Relaxed structures from a DFT study of CH3N(CH2)NH2 adsorbed on Co(0001)

They can include metastable forms and reference structures, such as a clean host or a free molecule. Learned potentials proposed many of the starting structures, and made any amorphous part.

A slab (C2Co64H7N2, net moment 103.4 μB), relaxed in rev-vdW-DF2 with the first 32 atoms held:
75
Lattice="9.913 0 0 -4.9565 8.5849 0 0 0 22.5" pbc="T T F"
Co 0 1.431 6
Co 2.478 1.431 6
Co 4.957 1.431 6
Co 7.435 1.431 6
Co -1.239 3.577 6
Co 1.239 3.577 6
Co 3.717 3.577 6
Co 6.196 3.577 6
Co -2.478 5.723 6
Co 0 5.723 6
Co 2.478 5.723 6
Co 4.957 5.723 6
Co -3.717 7.87 6
Co -1.239 7.87 6
Co 1.239 7.87 6
Co 3.717 7.87 6
Co 1.239 0.715 8.001
Co 3.717 0.715 8.001
Co 6.196 0.715 8.001
Co 8.674 0.715 8.001
Co 0 2.862 8.001
Co 2.478 2.862 8.001
Co 4.957 2.862 8.001
Co 7.435 2.862 8.001
Co -1.239 5.008 8.001
Co 1.239 5.008 8.001
Co 3.717 5.008 8.001
Co 6.196 5.008 8.001
Co -2.478 7.154 8.001
Co 0 7.154 8.001
Co 2.478 7.154 8.001
Co 4.957 7.154 8.001
Co 2.478 1.425 10.027
Co 4.977 1.434 10.025
Co -1.235 3.574 10.034
Co 1.248 3.573 10.032
Co 3.729 3.574 10.033
Co 6.208 3.573 10.036
Co -2.471 5.734 10.046
Co 0.007 5.718 10.035
Co 2.487 5.718 10.028
Co 4.97 5.721 10.023
Co -1.247 7.856 10.045
Co 1.241 7.871 10.028
Co 3.73 7.869 10.046
Co 0.014 1.419 10.056
Co 7.456 1.426 10.056
Co -3.707 7.861 10.083
Co 3.772 0.74 11.932
Co 6.2 0.712 11.983
Co 8.674 0.685 12.027
Co 1.286 0.767 12.024
Co -0.001 2.887 11.966
Co 2.495 2.879 11.967
Co 4.969 2.869 11.983
Co 7.444 2.863 11.985
Co -1.231 5.003 11.977
Co 1.242 5.002 11.981
Co 3.72 5.006 11.969
Co 6.191 5.001 11.96
Co 2.438 7.131 11.96
Co 0.009 7.151 11.97
Co 4.887 7.151 12.02
Co -2.467 7.141 12.074
C 4.802 8.178 13.758
N 1.184 0.185 13.993
H 9.016 0.39 14.019
N -2.797 7.687 14.054
H -1.911 8.084 14.393
H 4.595 7.353 14.475
H -3.115 6.964 14.723
H 0.554 1.883 15.033
C 1.279 1.069 15.166
H 2.286 1.509 15.206
H 1.058 0.512 16.096

A slab (C2Co64H7N2, net moment 103.4 μB), relaxed in rev-vdW-DF2 with the first 32 atoms held:
75
Lattice="9.913 0 0 -4.9565 8.5849 0 0 0 22.5" pbc="T T F"
Co 0 1.431 6
Co 2.478 1.431 6
Co 4.957 1.431 6
Co 7.435 1.431 6
Co -1.239 3.577 6
Co 1.239 3.577 6
Co 3.717 3.577 6
Co 6.196 3.577 6
Co -2.478 5.723 6
Co 0 5.723 6
Co 2.478 5.723 6
Co 4.957 5.723 6
Co -3.717 7.87 6
Co -1.239 7.87 6
Co 1.239 7.87 6
Co 3.717 7.87 6
Co 1.239 0.715 8.001
Co 3.717 0.715 8.001
Co 6.196 0.715 8.001
Co 8.674 0.715 8.001
Co 0 2.862 8.001
Co 2.478 2.862 8.001
Co 4.957 2.862 8.001
Co 7.435 2.862 8.001
Co -1.239 5.008 8.001
Co 1.239 5.008 8.001
Co 3.717 5.008 8.001
Co 6.196 5.008 8.001
Co -2.478 7.154 8.001
Co 0 7.154 8.001
Co 2.478 7.154 8.001
Co 4.957 7.154 8.001
Co 0.008 1.427 10.04
Co 2.482 1.426 10.031
Co 4.967 1.429 10.024
Co 7.448 1.43 10.034
Co -1.227 3.584 10.046
Co 1.246 3.572 10.032
Co 3.725 3.574 10.037
Co 6.205 3.571 10.029
Co 2.488 5.722 10.028
Co 4.963 5.723 10.029
Co -3.702 7.867 10.046
Co 1.232 7.858 10.045
Co 3.729 7.871 10.037
Co -2.467 5.723 10.055
Co 0.003 5.734 10.064
Co -1.225 7.854 10.065
Co 3.715 0.746 11.945
Co 1.249 0.711 11.98
Co 6.213 0.731 11.957
Co 8.686 0.717 11.984
Co 0.008 2.86 11.977
Co 2.483 2.859 11.98
Co 4.961 2.856 11.976
Co 7.436 2.859 11.976
Co -1.255 5.008 12.032
Co 1.269 4.986 11.954
Co 3.721 5.005 11.977
Co 6.161 4.983 11.958
Co -2.481 7.126 12.042
Co 2.5 7.155 11.964
Co 4.962 7.15 11.976
Co 0.038 7.174 12.097
C -1.459 6.328 13.71
H -1.362 5.266 14.052
N -0.25 7.082 14.088
H -2.351 6.732 14.235
H 3.569 0.143 14.263
H 0.924 5.378 14.476
H 5.139 0.357 14.678
N -0.613 8.297 14.801
C 0.686 6.34 14.954
H 1.613 6.92 15.055
H 0.224 6.182 15.943
